Relaxed structures from a DFT study of Ge on Zn's site in ZnS (F-43m)

They can include metastable forms and reference structures, such as a clean host or a free molecule. Learned potentials proposed many of the starting structures, and made any amorphous part.

A periodic cell (GeS128Zn127, charge +2), relaxed in r2SCAN:
256
Lattice="-10.7804 10.7804 10.7804 10.7804 -10.7804 10.7804 10.7804 10.7804 -10.7804" pbc="T T T"
S 9.477 9.478 -9.478
Zn 10.855 8.032 -8.032
Zn 8.031 10.855 -8.032
S 9.428 6.753 -6.753
S 6.752 9.429 -6.753
Zn 5.394 5.395 -5.395
Zn 10.781 5.388 -5.388
Zn 8.087 8.088 -5.375
Zn 5.388 10.782 -5.388
S 4.043 4.043 -4.044
S 9.429 4.048 -4.048
S 14.825 4.041 -4.042
S 6.739 6.739 -4.045
S 12.124 6.736 -4.041
S 4.047 9.429 -4.048
S 9.43 9.431 -4.033
S 6.735 12.124 -4.041
S 4.041 14.825 -4.042
Zn 5.417 2.713 -2.713
Zn 10.779 2.699 -2.699
Zn 16.155 2.693 -2.693
Zn 2.712 5.418 -2.713
Zn 8.088 5.394 -2.694
Zn 13.474 5.386 -2.692
Zn 5.394 8.089 -2.694
Zn 10.782 8.082 -2.682
Zn 2.698 10.779 -2.699
Zn 8.081 10.783 -2.682
Zn 5.386 13.475 -2.692
Zn 2.692 16.155 -2.693
S 4.062 1.346 -1.346
S 9.435 1.349 -1.35
S 14.813 1.35 -1.35
S 6.739 4.045 -1.344
S 12.125 4.044 -1.35
S 1.346 4.063 -1.346
S 4.044 6.74 -1.344
S 9.43 6.737 -1.345
S 1.349 9.436 -1.35
S 6.736 9.431 -1.345
S 4.043 12.125 -1.35
S 1.349 14.813 -1.35
Zn 2.748 2.748 -0.075
Ge 0 0 0
Zn 5.433 0 0
Zn 10.78 0 0
Zn 16.127 0 0
Zn 8.098 2.699 -0.002
Zn 13.462 2.699 0.002
Zn 0 5.434 0
Zn 5.392 5.392 -0.002
Zn 10.78 5.39 0
Zn 2.698 8.098 -0.002
Zn 8.081 8.082 0.001
Zn 0 10.78 0
Zn 5.39 10.78 0
Zn 2.698 13.462 0.002
Zn 0 16.127 0
S 4.062 -1.346 1.346
S 9.435 -1.349 1.349
S 14.813 -1.35 1.349
S 1.302 1.303 1.303
S 6.747 1.35 1.35
S 12.125 1.349 1.349
S 17.498 1.346 1.346
S 9.435 4.044 1.349
S 14.82 4.045 1.344
S -1.346 4.063 1.346
S 1.349 6.748 1.35
S 12.129 6.737 1.344
S -1.35 9.436 1.349
S 4.043 9.436 1.349
S 9.431 9.431 1.345
S 1.349 12.125 1.349
S 6.736 12.13 1.344
S -1.35 14.813 1.349
S 4.044 14.821 1.344
S 1.345 17.498 1.346
S 4.027 4.028 1.351
S 6.732 6.733 1.351
Zn 5.417 -2.713 2.712
Zn 10.779 -2.699 2.698
Zn 16.155 -2.693 2.693
Zn 2.748 -0.075 2.748
Zn 8.098 -0.002 2.699
Zn 13.462 0.002 2.699
Zn -0.075 2.749 2.748
Zn 5.405 2.693 2.693
Zn 10.781 2.699 2.698
Zn 16.143 2.713 2.712
Zn -2.713 5.418 2.712
Zn 2.692 5.406 2.693
Zn 8.086 5.386 2.691
Zn 13.471 5.394 2.694
Zn -0.003 8.098 2.699
Zn 5.386 8.086 2.691
Zn 10.778 8.082 2.682
Zn -2.699 10.779 2.698
Zn 2.698 10.781 2.699
Zn 8.081 10.778 2.682
Zn 0.002 13.462 2.699
Zn 5.394 13.472 2.694
Zn 2.712 16.143 2.712
Zn -2.693 16.155 2.693
S 4.043 -4.043 4.043
S 9.429 -4.048 4.048
S 14.825 -4.041 4.041
S 6.739 -1.344 4.044
S 12.125 -1.349 4.044
S 9.435 1.349 4.044
S 14.82 1.344 4.044
S 4.027 1.352 4.028
S -4.044 4.043 4.043
S 1.351 4.028 4.028
S 6.735 4.041 4.041
S 12.131 4.048 4.048
S -1.344 6.74 4.044
S 4.041 6.736 4.041
S 9.436 6.736 4.04
S -4.048 9.429 4.048
S 1.349 9.436 4.044
S 6.735 9.437 4.04
S -1.35 12.125 4.044
S 4.047 12.132 4.048
S -4.042 14.825 4.041
S 1.343 14.821 4.044
S 1.345 -1.346 4.063
S -1.346 1.346 4.063
Zn 5.394 -5.395 5.394
Zn 10.781 -5.388 5.388
Zn 2.712 -2.713 5.418
Zn 8.089 -2.694 5.394
Zn 13.474 -2.691 5.386
Zn 0 0 5.434
Zn 5.392 -0.002 5.392
Zn 10.78 0 5.39
Zn -2.713 2.713 5.418
Zn 2.692 2.693 5.405
Zn 8.086 2.691 5.386
Zn 13.471 2.694 5.394
Zn -5.395 5.395 5.394
Zn -0.002 5.392 5.392
Zn 5.385 5.386 5.386
Zn 10.778 5.388 5.388
Zn -2.695 8.089 5.394
Zn 2.691 8.086 5.386
Zn 8.067 8.068 5.362
Zn -5.389 10.782 5.388
Zn -0.001 10.78 5.39
Zn 5.388 10.779 5.388
Zn -2.692 13.475 5.386
Zn 2.694 13.472 5.394
S 6.739 -4.045 6.739
S 12.124 -4.041 6.736
S 4.044 -1.344 6.74
S 9.43 -1.345 6.736
S 1.349 1.35 6.748
S 12.129 1.345 6.737
S 6.732 1.351 6.733
S -1.344 4.045 6.74
S 4.041 4.041 6.735
S 9.436 4.041 6.736
S -4.045 6.739 6.739
S 1.351 6.733 6.733
S 6.737 6.737 6.737
S -1.345 9.431 6.737
S 4.04 9.437 6.736
S 9.434 9.435 6.717
S -4.041 12.124 6.736
S 1.344 12.13 6.736
S 9.428 -6.753 6.752
S 12.131 6.753 6.752
S -6.753 9.429 6.752
S 6.752 12.132 6.752
Zn 10.855 -8.032 8.032
Zn 10.705 8.032 8.032
Zn 8.031 10.706 8.032
Zn -8.032 10.855 8.032
Zn 8.087 -5.375 8.088
Zn 5.394 -2.694 8.089
Zn 10.782 -2.682 8.081
Zn 2.698 -0.002 8.098
Zn 8.081 0.001 8.082
Zn -0.003 2.699 8.098
Zn 5.386 2.691 8.086
Zn 10.778 2.682 8.081
Zn -2.695 5.394 8.089
Zn 2.691 5.386 8.086
Zn 8.067 5.363 8.068
Zn -5.375 8.088 8.088
Zn 0.001 8.082 8.082
Zn 5.362 8.068 8.068
Zn -2.682 10.783 8.081
Zn 2.682 10.778 8.081
S 6.752 -6.753 9.429
S 4.047 -4.048 9.429
S 9.43 -4.033 9.431
S 1.349 -1.349 9.435
S 6.736 -1.345 9.431
S -1.35 1.349 9.436
S 4.043 1.349 9.436
S 9.431 1.345 9.431
S -4.048 4.048 9.429
S 1.349 4.044 9.436
S 6.735 4.041 9.436
S -1.345 6.737 9.431
S 4.04 6.736 9.436
S 9.434 6.718 9.434
S -6.753 6.753 9.429
S -4.033 9.431 9.431
S 1.344 9.431 9.431
S 6.717 9.435 9.434
S 9.477 -9.478 9.477
S -9.478 9.478 9.477
Zn 8.031 8.032 10.705
Zn 5.388 -5.388 10.782
Zn 2.698 -2.699 10.779
Zn 8.081 -2.682 10.782
Zn 0 0 10.78
Zn 5.39 0 10.78
Zn -2.699 2.699 10.779
Zn 2.698 2.699 10.781
Zn 8.081 2.682 10.778
Zn -5.389 5.388 10.782
Zn 0 5.39 10.78
Zn 5.388 5.388 10.779
Zn -2.682 8.082 10.782
Zn 2.681 8.082 10.778
Zn 8.031 -8.032 10.855
Zn -8.032 8.032 10.855
S 6.735 -4.041 12.124
S 4.043 -1.349 12.125
S 1.349 1.349 12.125
S 6.736 1.345 12.13
S -1.35 4.044 12.125
S 4.047 4.048 12.131
S -4.041 6.736 12.124
S 1.344 6.737 12.13
S 6.752 6.753 12.132
Zn 5.386 -2.691 13.475
Zn 2.698 0.002 13.462
Zn 0.002 2.699 13.462
Zn 5.394 2.694 13.472
Zn -2.692 5.386 13.475
Zn 2.694 5.394 13.472
S 4.041 -4.041 14.825
S 1.349 -1.35 14.813
S -1.35 1.35 14.813
S 4.044 1.344 14.821
S -4.042 4.041 14.825
S 1.343 4.045 14.821
Zn 0 0 16.127
Zn 2.712 2.713 16.143
Zn 2.692 -2.693 16.155
Zn -2.693 2.693 16.155
S 1.346 1.346 17.498

A periodic cell (GeS128Zn127, charge +1, net moment 1 μB), relaxed in r2SCAN:
256
Lattice="-10.7804 10.7804 10.7804 10.7804 -10.7804 10.7804 10.7804 10.7804 -10.7804" pbc="T T T"
S 9.384 9.384 -9.385
Zn 10.812 8.04 -8.039
Zn 8.04 10.813 -8.04
S 9.425 6.73 -6.729
S 6.729 9.427 -6.729
Zn 5.39 5.391 -5.39
Zn 10.782 5.381 -5.38
Zn 8.082 8.083 -5.378
Zn 5.38 10.782 -5.38
S 4.041 4.042 -4.042
S 9.43 4.04 -4.04
S 14.819 4.045 -4.044
S 6.735 6.736 -4.04
S 12.125 6.737 -4.041
S 4.039 9.431 -4.039
S 9.431 9.432 -4.039
S 6.736 12.126 -4.041
S 4.043 14.82 -4.044
Zn 5.403 2.703 -2.703
Zn 10.78 2.694 -2.694
Zn 16.157 2.697 -2.697
Zn 2.703 5.404 -2.703
Zn 8.086 5.391 -2.693
Zn 13.472 5.389 -2.693
Zn 5.39 8.088 -2.693
Zn 10.78 8.084 -2.689
Zn 2.693 10.781 -2.693
Zn 8.083 10.781 -2.689
Zn 5.388 13.474 -2.692
Zn 2.696 16.158 -2.696
S 20.163 1.395 -1.397
S 1.394 20.164 -1.395
S 4.051 1.347 -1.347
S 9.432 1.347 -1.347
S 14.818 1.349 -1.348
S 6.738 4.043 -1.346
S 12.126 4.043 -1.348
S 1.346 4.051 -1.348
S 4.042 6.739 -1.345
S 9.431 6.737 -1.346
S 1.346 9.433 -1.347
S 6.736 9.433 -1.346
S 4.042 12.127 -1.347
S 1.347 14.82 -1.348
Ge -0.001 0 0
Zn 5.41 0 0
Zn 10.779 0 0
Zn 16.149 0.001 0
Zn 2.74 2.74 -0.033
Zn 8.09 2.697 -0.001
Zn 13.468 2.697 0.001
Zn -0.001 5.41 0
Zn 5.399 5.4 -0.002
Zn 10.78 5.39 0
Zn 2.696 8.091 0
Zn 8.086 8.086 -0.001
Zn -0.001 10.781 0.001
Zn 5.389 10.781 0.001
Zn 2.695 13.47 0.001
Zn -0.001 16.15 0.001
S 4.051 -1.347 1.348
S 9.432 -1.347 1.347
S 14.819 -1.349 1.349
S 6.74 1.349 1.349
S 12.127 1.347 1.347
S 17.509 1.348 1.348
S 9.433 4.043 1.348
S 14.82 4.044 1.346
S -1.349 4.051 1.348
S 1.348 6.741 1.349
S 6.74 6.741 1.35
S 12.127 6.738 1.347
S -1.348 9.433 1.347
S 4.042 9.434 1.348
S 9.432 9.433 1.347
S 1.346 12.128 1.347
S 6.737 12.128 1.347
S -1.35 14.82 1.349
S 4.042 14.822 1.346
S 1.346 17.51 1.348
S 1.396 1.396 1.396
S 4.05 4.052 1.354
Zn 5.403 -2.704 2.704
Zn 10.78 -2.693 2.693
Zn 16.157 -2.697 2.698
Zn 2.741 -0.033 2.742
Zn 8.09 -0.001 2.696
Zn 13.469 0.001 2.697
Zn -0.033 2.74 2.74
Zn 5.402 2.698 2.697
Zn 10.779 2.694 2.693
Zn 16.155 2.704 2.704
Zn -2.705 5.404 2.704
Zn 2.696 5.403 2.697
Zn 8.086 5.389 2.693
Zn 13.471 5.391 2.694
Zn -0.002 8.091 2.697
Zn 5.389 8.087 2.693
Zn 10.778 8.084 2.69
Zn -2.695 10.781 2.694
Zn 2.692 10.78 2.694
Zn 8.083 10.78 2.689
Zn -0.001 13.47 2.697
Zn 5.39 13.473 2.694
Zn -2.698 16.158 2.698
Zn 2.702 16.157 2.704
S 4.041 -4.042 4.042
S 9.43 -4.039 4.04
S 14.819 -4.045 4.045
S 6.739 -1.345 4.044
S 12.126 -1.348 4.043
S 9.433 1.348 4.043
S 14.821 1.345 4.044
S -4.043 4.042 4.043
S 6.739 4.045 4.045
S 12.129 4.039 4.04
S -1.347 6.739 4.044
S 4.044 6.741 4.045
S 9.434 6.737 4.042
S -4.041 9.43 4.04
S 1.346 9.434 4.043
S 6.736 9.435 4.041
S -1.349 12.127 4.043
S 4.038 12.13 4.04
S -4.046 14.82 4.045
S 1.344 14.822 4.044
S 1.347 -1.347 4.052
S -1.348 1.348 4.051
S 4.051 1.355 4.052
S 1.354 4.051 4.051
Zn 5.39 -5.391 5.391
Zn 10.781 -5.38 5.38
Zn 2.702 -2.703 5.405
Zn 8.087 -2.694 5.391
Zn 13.473 -2.692 5.39
Zn -0.001 0 5.411
Zn 5.4 -0.002 5.4
Zn 10.779 0 5.391
Zn -2.704 2.704 5.404
Zn 2.696 2.697 5.403
Zn 8.086 2.693 5.39
Zn 13.472 2.693 5.391
Zn -5.393 5.391 5.392
Zn -0.003 5.4 5.401
Zn 5.388 5.39 5.39
Zn 10.778 5.38 5.381
Zn -2.695 8.087 5.392
Zn 2.692 8.087 5.389
Zn 8.076 8.077 5.376
Zn -5.382 10.782 5.381
Zn -0.001 10.781 5.391
Zn 5.379 10.778 5.38
Zn -2.694 13.474 5.391
Zn 2.692 13.474 5.391
S 9.425 -6.73 6.73
S 6.735 -4.04 6.736
S 12.125 -4.041 6.737
S 4.043 -1.345 6.74
S 9.431 -1.347 6.738
S 1.348 1.349 6.742
S 12.127 1.346 6.738
S 6.74 1.35 6.741
S -1.346 4.043 6.74
S 4.044 4.045 6.741
S 9.434 4.041 6.738
S -4.041 6.735 6.736
S 1.349 6.741 6.741
S 6.738 6.738 6.739
S 12.134 6.729 6.73
S -6.731 9.426 6.73
S -1.348 9.432 6.738
S 4.04 9.435 6.737
S 9.431 9.433 6.729
S -4.043 12.126 6.737
S 1.345 12.128 6.738
S 6.728 12.135 6.729
Zn 10.812 -8.04 8.04
Zn 10.746 8.04 8.04
Zn 8.038 10.747 8.039
Zn -8.042 10.813 8.041
Zn 8.082 -5.378 8.083
Zn 5.39 -2.694 8.088
Zn 10.78 -2.69 8.084
Zn 2.695 -0.001 8.091
Zn 8.086 0 8.087
Zn -0.002 2.696 8.092
Zn 5.388 2.693 8.087
Zn 10.779 2.69 8.084
Zn -2.694 5.391 8.088
Zn 2.691 5.39 8.087
Zn 8.076 5.377 8.078
Zn -5.379 8.084 8.084
Zn -0.002 8.087 8.087
Zn 5.375 8.077 8.077
Zn -2.691 10.781 8.084
Zn 2.688 10.78 8.084
S 6.728 -6.73 9.427
S 4.038 -4.04 9.431
S 9.43 -4.039 9.432
S 1.346 -1.347 9.433
S 6.737 -1.346 9.433
S -1.348 1.347 9.434
S 4.042 1.348 9.434
S 9.432 1.348 9.434
S -4.04 4.039 9.431
S 1.347 4.043 9.435
S 6.736 4.042 9.436
S -6.73 6.729 9.426
S -1.347 6.738 9.433
S 4.04 6.737 9.435
S 9.432 6.729 9.434
S -4.04 9.432 9.432
S 1.346 9.433 9.434
S 6.728 9.433 9.433
Zn 8.037 8.039 10.748
Zn 8.039 -8.041 10.813
Zn 5.379 -5.38 10.782
Zn 2.692 -2.693 10.781
Zn 8.083 -2.69 10.781
Zn -0.001 0 10.781
Zn 5.389 0 10.781
Zn -2.694 2.693 10.781
Zn 2.692 2.693 10.78
Zn 8.082 2.69 10.781
Zn -5.382 5.38 10.782
Zn -0.001 5.39 10.781
Zn 5.379 5.38 10.779
Zn -8.041 8.04 10.814
Zn -2.691 8.084 10.781
Zn 2.688 8.084 10.78
S 6.736 -4.042 12.126
S 4.041 -1.348 12.127
S 1.346 1.347 12.128
S 6.736 1.346 12.129
S -1.349 4.043 12.128
S 4.038 4.039 12.131
S -4.042 6.737 12.126
S 1.345 6.738 12.129
S 6.728 6.729 12.136
Zn 5.388 -2.693 13.474
Zn 2.695 0.001 13.47
Zn -0.001 2.696 13.47
Zn 5.389 2.693 13.474
Zn -2.694 5.389 13.474
Zn 2.692 5.391 13.474
S 4.043 -4.045 14.821
S 1.347 -1.348 14.82
S -1.35 1.348 14.82
S 4.042 1.345 14.822
S -4.046 4.045 14.821
S 1.344 4.043 14.822
Zn 2.695 -2.697 16.159
Zn -0.001 0 16.151
Zn -2.698 2.697 16.158
Zn 2.702 2.703 16.157
S 1.346 1.347 17.51

A periodic cell (GeS128Zn127), relaxed in r2SCAN:
256
Lattice="-10.7804 10.7804 10.7804 10.7804 -10.7804 10.7804 10.7804 10.7804 -10.7804" pbc="T T T"
Ge 8.086 10.781 -8.087
S 9.435 6.737 -6.735
S 6.604 9.3 -6.604
Zn 5.384 5.383 -5.384
Zn 10.781 5.386 -5.388
Zn 8.086 8.039 -5.343
Zn 5.343 10.781 -5.343
S 9.432 4.041 -4.042
S 6.728 6.703 -4.008
S 12.126 6.739 -4.044
S 4.007 9.424 -4.008
S 9.435 9.431 -4.041
S 6.735 12.13 -4.041
S 4.044 14.822 -4.044
Zn 5.391 2.693 -2.693
Zn 16.164 2.701 -2.702
Zn 2.692 5.388 -2.693
Zn 8.088 5.37 -2.674
Zn 13.473 5.392 -2.697
Zn 5.384 8.079 -2.687
Zn 10.781 8.084 -2.691
Zn 2.674 10.784 -2.674
Zn 8.085 10.78 -2.696
Zn 5.388 13.477 -2.691
Zn 2.697 16.169 -2.697
S 12.12 4.048 -1.352
S 6.736 9.432 -1.35
S 1.352 14.815 -1.352
S 4.044 1.347 -1.348
S 9.433 1.346 -1.346
S 1.345 4.041 -1.346
S 6.736 4.03 -1.334
S 4.037 6.733 -1.34
S 9.432 6.737 -1.345
S 1.334 9.432 -1.334
S 4.041 12.128 -1.345
Zn 5.388 -0.001 0.001
Zn 10.782 0.001 0.001
Zn 2.698 2.697 -0.001
Zn 8.087 2.687 0.008
Zn 13.467 2.701 -0.006
Zn 0.001 5.394 -0.001
Zn 5.391 5.389 0.002
Zn 10.778 5.392 0.002
Zn 2.693 8.087 0.002
Zn 8.084 8.086 -0.002
Zn -0.009 10.783 0.008
Zn 5.39 10.78 -0.002
Zn 2.696 13.473 0.002
Zn 0.005 16.163 -0.006
S 17.383 1.482 1.214
S -1.213 20.078 1.213
S 4.039 -1.348 1.347
S 1.348 1.35 1.346
S 12.13 1.348 1.347
S -1.346 4.043 1.346
S 4.044 4.043 1.348
S 9.433 4.042 1.35
S 14.787 4.078 1.339
S 1.348 6.739 1.348
S 6.739 6.739 1.347
S 12.114 6.751 1.347
S 4.043 9.435 1.347
S 9.429 9.436 1.345
S 1.346 12.129 1.35
S 6.741 12.124 1.345
S -1.347 14.826 1.347
S 4.055 14.81 1.347
S 1.382 17.483 1.339
S 9.435 -1.344 1.351
S 6.735 1.344 1.351
S -1.352 9.43 1.351
Zn 5.388 -2.694 2.695
Zn 10.782 -2.694 2.696
Zn 2.693 0 2.695
Zn 8.085 0 2.695
Zn 13.476 0 2.695
Zn 0.046 2.742 2.695
Zn 5.388 2.694 2.696
Zn 10.782 2.694 2.695
Zn 16.123 2.742 2.696
Zn -2.696 5.389 2.695
Zn 2.715 5.411 2.692
Zn 8.085 5.39 2.695
Zn 13.454 5.411 2.699
Zn -0.001 8.083 2.696
Zn 5.398 8.093 2.693
Zn 10.772 8.094 2.698
Zn -2.696 10.78 2.695
Zn 2.694 10.78 2.695
Zn 8.085 10.78 2.695
Zn -0.001 13.477 2.695
Zn 5.398 13.467 2.698
Zn 2.715 16.15 2.699
Zn -2.696 16.172 2.695
Zn 0.047 18.818 2.696
S 4.044 -4.043 4.043
S 9.433 -4.042 4.041
S 1.348 -1.35 4.045
S 6.735 -1.344 4.039
S 12.13 -1.348 4.044
S 4.039 1.348 4.044
S 9.435 1.344 4.039
S 14.821 1.35 4.045
S -4.046 4.044 4.045
S 6.736 4.041 4.041
S 12.125 4.043 4.043
S -1.347 6.735 4.044
S 9.43 6.739 4.044
S 4.055 6.751 4.044
S -4.04 9.43 4.039
S 1.346 9.432 4.041
S 6.741 9.436 4.045
S -1.352 12.13 4.039
S 4.043 12.126 4.044
S 9.429 12.125 4.045
S -4.044 14.826 4.044
S 1.348 14.821 4.043
S 1.382 4.078 4.052
S -1.215 1.481 4.178
Zn 5.392 -5.389 5.388
Zn 2.698 -2.697 5.392
Zn 8.087 -2.687 5.382
Zn 13.467 -2.701 5.396
Zn 0.046 -0.001 5.437
Zn 5.388 0 5.39
Zn 10.782 -0.001 5.39
Zn -2.697 2.742 5.438
Zn 2.702 2.701 5.396
Zn 8.082 2.687 5.382
Zn 13.471 2.697 5.392
Zn -5.393 5.394 5.392
Zn 0.005 5.398 5.396
Zn 5.392 5.392 5.389
Zn 10.778 5.389 5.388
Zn -2.695 8.083 5.39
Zn 2.696 8.087 5.389
Zn 8.085 8.086 5.392
Zn -5.383 10.783 5.382
Zn -0.009 10.778 5.382
Zn 5.39 10.781 5.392
Zn -2.696 13.477 5.39
Zn 2.693 13.474 5.388
S 9.432 -6.737 6.736
S 6.736 -4.03 6.725
S 12.12 -4.048 6.743
S 4.044 -1.347 6.739
S 9.433 -1.346 6.737
S 6.736 1.346 6.737
S 12.126 1.347 6.739
S 4.05 4.048 6.743
S 9.433 4.03 6.725
S -4.043 6.74 6.739
S 1.352 6.745 6.743
S 6.737 6.737 6.736
S 12.132 6.733 6.73
S -6.725 9.432 6.725
S -1.35 9.432 6.737
S 4.041 9.433 6.736
S 9.433 9.432 6.741
S -4.041 12.129 6.737
S 1.334 12.129 6.725
S 6.737 12.129 6.741
S -6.743 14.816 6.743
S 4.037 14.828 6.73
S 1.382 1.356 6.773
S -1.339 4.078 6.773
Zn 10.781 -8.084 8.082
Zn 8.088 -5.37 8.065
Zn 5.392 -2.693 8.084
Zn 10.778 -2.693 8.087
Zn 2.715 -0.003 8.106
Zn 8.085 0 8.086
Zn 0.005 2.701 8.093
Zn 5.392 2.693 8.087
Zn 10.778 2.693 8.084
Zn -2.699 5.411 8.106
Zn 2.697 5.392 8.088
Zn 8.081 5.369 8.065
Zn -5.389 8.087 8.084
Zn -0.003 8.087 8.087
Zn 5.388 8.084 8.082
Zn 10.786 8.079 8.078
Zn -8.065 10.784 8.065
Zn -2.696 10.78 8.086
Zn 2.674 10.777 8.065
Zn 8.085 10.78 8.087
Zn -0.003 13.474 8.084
S 9.434 -9.431 9.432
S 6.728 -6.703 9.398
S 4.037 -4.035 9.428
S 9.432 -4.041 9.432
S 1.348 -1.347 9.435
S 6.739 -1.348 9.434
S -1.347 1.348 9.43
S 4.055 1.348 9.446
S 9.43 1.348 9.434
S -4.043 4.043 9.435
S 1.352 4.048 9.441
S 6.737 4.041 9.432
S -6.731 6.733 9.428
S 4.044 6.739 9.435
S 9.441 6.702 9.398
S -1.347 6.751 9.446
S -9.398 9.424 9.398
S -4.044 9.435 9.434
S 1.345 9.433 9.432
S 6.735 9.431 9.432
S 4.007 12.137 9.398
Zn 8.085 -8.039 10.734
Zn 8.084 8.038 10.734
Zn -10.734 10.78 10.734
Zn 5.343 10.78 10.734
Zn 5.384 -5.383 10.775
Zn 2.693 -2.693 10.783
Zn 8.084 -2.697 10.781
Zn -0.001 0.001 10.779
Zn 5.398 -0.002 10.789
Zn -2.695 2.694 10.779
Zn 2.696 2.693 10.783
Zn 8.085 2.697 10.781
Zn -5.389 5.389 10.783
Zn -0.002 5.392 10.783
Zn 5.388 5.386 10.779
Zn -8.078 8.079 10.775
Zn -2.698 8.094 10.789
Zn 2.691 8.084 10.779
S 6.736 -4.045 12.128
S 4.043 -1.348 12.13
S 1.346 1.346 12.128
S 6.741 1.35 12.132
S -1.35 4.042 12.128
S 4.041 4.041 12.129
S -4.044 6.739 12.13
S 1.345 6.737 12.129
S 6.735 6.737 12.126
S 4.041 9.431 12.126
Zn 5.39 -2.697 13.475
Zn 2.694 0 13.476
Zn -0.009 2.687 13.474
Zn 5.39 2.697 13.476
Zn -2.696 5.39 13.476
Zn 2.674 5.37 13.473
Zn 5.343 8.039 13.475
S 4.041 -4.041 14.823
S 1.346 -1.346 14.824
S 4.043 1.348 14.822
S -4.041 4.041 14.824
S 1.334 4.03 14.824
S 4.007 6.703 14.832
Zn 2.696 -2.693 16.169
Zn -0.001 -0.001 16.173
Zn -2.696 2.694 16.173
Zn 2.693 2.693 16.169
Zn -0.003 5.389 16.169
S 1.348 1.347 17.517
